Relaxed structures: F-43m GaSb(110) on P-62m SrAs(10-10)

2 cells of GaSb(110) on 1 of SrAs(10-10), with [001] along [0001]; the film is strained by +2.2% and −4.4% in the plane and +0.1% along its normal. The learned potential PET-MAD placed the film on the substrate, for up to three pairs of terminations. DFT then relaxed up to 6 Å on each side of the interface, with the rest of the substrate held and the rest of the film rigid, and the same atoms of each slab alone.

The interface (24 As, 22 Ga, 22 Sb and 24 Sr atoms), relaxed in r2SCAN+rVV10:
92
Lattice="6.2422 0 0 0 8.2628 0 0 0 64" pbc="T T F"
Sr 3.122 2.33 6.817
As 1.247 0.028 6.91
As 4.988 0.028 6.904
Sr 0.001 5.605 7.046
As 1.867 4.143 9.103
As 4.378 4.144 9.101
Sr 3.121 7.087 9.197
Sr 6.239 1.588 9.258
Sr 0 5.413 11.41
As 1.277 0 11.575
As 4.966 0 11.575
Sr 3.121 2.665 11.73
Sr 3.121 6.796 13.805
As 1.277 4.131 13.96
As 4.966 4.131 13.96
Sr 0 1.282 14.125
As 1.875 0 16.345
As 4.367 0 16.345
Sr 3.121 2.934 16.345
Sr 0 5.699 16.345
Sr 0 1.282 18.566
As 1.277 4.131 18.731
As 4.966 4.131 18.731
Sr 3.121 6.796 18.886
Sr 3.121 2.665 20.961
As 1.277 0 21.116
As 4.966 0 21.116
Sr 0 5.413 21.281
Sr 0 1.568 23.501
As 1.875 4.131 23.501
As 4.367 4.131 23.501
Sr 3.121 7.065 23.501
Sr 0 5.413 25.722
As 1.277 0 25.887
As 4.966 0 25.887
Sr 3.121 2.665 26.042
Sr 3.121 6.796 28.116
As 1.277 4.131 28.272
As 4.966 4.131 28.272
Sr 0 1.282 28.437
As 4.36 0.028 30.59
Sr 6.23 5.774 30.612
As 1.895 8.234 30.634
Sr 3.101 2.934 30.696
Sr 6.214 1.306 32.681
As 4.867 4.321 32.925
As 1.14 4.105 33.093
Sr 3.111 6.923 33.323
Ga 4.497 1.098 35.113
Sb 0.341 7.439 35.197
Ga 5.225 5.174 35.361
Sb 0.406 3.013 35.506
Sb 3.444 5.314 37.363
Ga 1.792 7.373 37.41
Sb 3.555 1.062 37.572
Ga 2.036 3.141 37.578
Sb 0.357 3.207 39.623
Ga 4.963 5.263 39.568
Sb 0.39 7.271 39.635
Ga 5.083 1.085 39.691
Sb 3.5 1.109 41.787
Ga 1.899 3.176 41.787
Sb 3.5 5.241 41.787
Ga 1.899 7.308 41.787
Sb 0.378 3.175 43.95
Sb 0.378 7.306 43.95
Ga 5.021 1.11 43.95
Ga 5.021 5.242 43.95
Sb 3.5 1.109 46.112
Ga 1.899 3.176 46.113
Sb 3.5 5.241 46.112
Ga 1.899 7.308 46.113
Ga 5.021 1.11 48.275
Sb 0.378 3.175 48.275
Ga 5.021 5.242 48.275
Sb 0.378 7.306 48.275
Sb 3.5 1.109 50.438
Ga 1.899 3.176 50.438
Sb 3.5 5.241 50.438
Ga 1.899 7.308 50.438
Ga 5.029 1.115 52.584
Sb 0.398 3.181 52.62
Ga 5.029 5.247 52.584
Sb 0.398 7.312 52.62
Sb 3.482 1.12 54.729
Sb 3.482 5.251 54.729
Ga 1.865 3.186 54.863
Ga 1.865 7.318 54.863
Ga 5.486 1.113 56.395
Ga 5.486 5.245 56.395
Sb 0.582 3.179 57.2
Sb 0.582 7.31 57.2

The strained slab of F-43m GaSb(110) alone (22 Ga and 22 Sb atoms), relaxed in r2SCAN+rVV10:
44
Lattice="6.2422 0 0 0 8.2628 0 0 0 35.84" pbc="T T F"
Sb 0.573 3.167 6.832
Sb 0.572 7.299 6.833
Ga 5.476 1.102 7.639
Ga 5.476 5.233 7.639
Ga 1.856 3.174 9.169
Ga 1.855 7.304 9.17
Sb 3.471 1.107 9.303
Sb 3.472 5.24 9.303
Ga 5.021 1.102 11.448
Sb 0.39 3.168 11.412
Ga 5.021 5.233 11.448
Sb 0.389 7.299 11.412
Sb 3.49 1.097 13.594
Ga 1.889 3.163 13.594
Sb 3.49 5.228 13.594
Ga 1.889 7.295 13.594
Ga 5.011 1.098 15.757
Sb 0.368 3.163 15.757
Ga 5.011 5.229 15.757
Sb 0.368 7.294 15.757
Sb 3.49 1.097 17.92
Ga 1.889 3.163 17.92
Sb 3.49 5.228 17.92
Ga 1.889 7.295 17.92
Ga 5.011 1.098 20.082
Sb 0.368 3.163 20.082
Ga 5.011 5.229 20.082
Sb 0.368 7.294 20.082
Sb 3.49 1.097 22.245
Ga 1.889 3.163 22.245
Sb 3.49 5.228 22.245
Ga 1.889 7.295 22.245
Ga 5.019 1.103 24.391
Sb 0.388 3.168 24.427
Ga 5.019 5.234 24.391
Sb 0.388 7.3 24.427
Sb 3.472 1.107 26.536
Sb 3.472 5.239 26.536
Ga 1.855 3.174 26.67
Ga 1.855 7.305 26.67
Ga 5.476 1.101 28.202
Ga 5.476 5.232 28.202
Sb 0.572 3.166 29.008
Sb 0.572 7.298 29.008
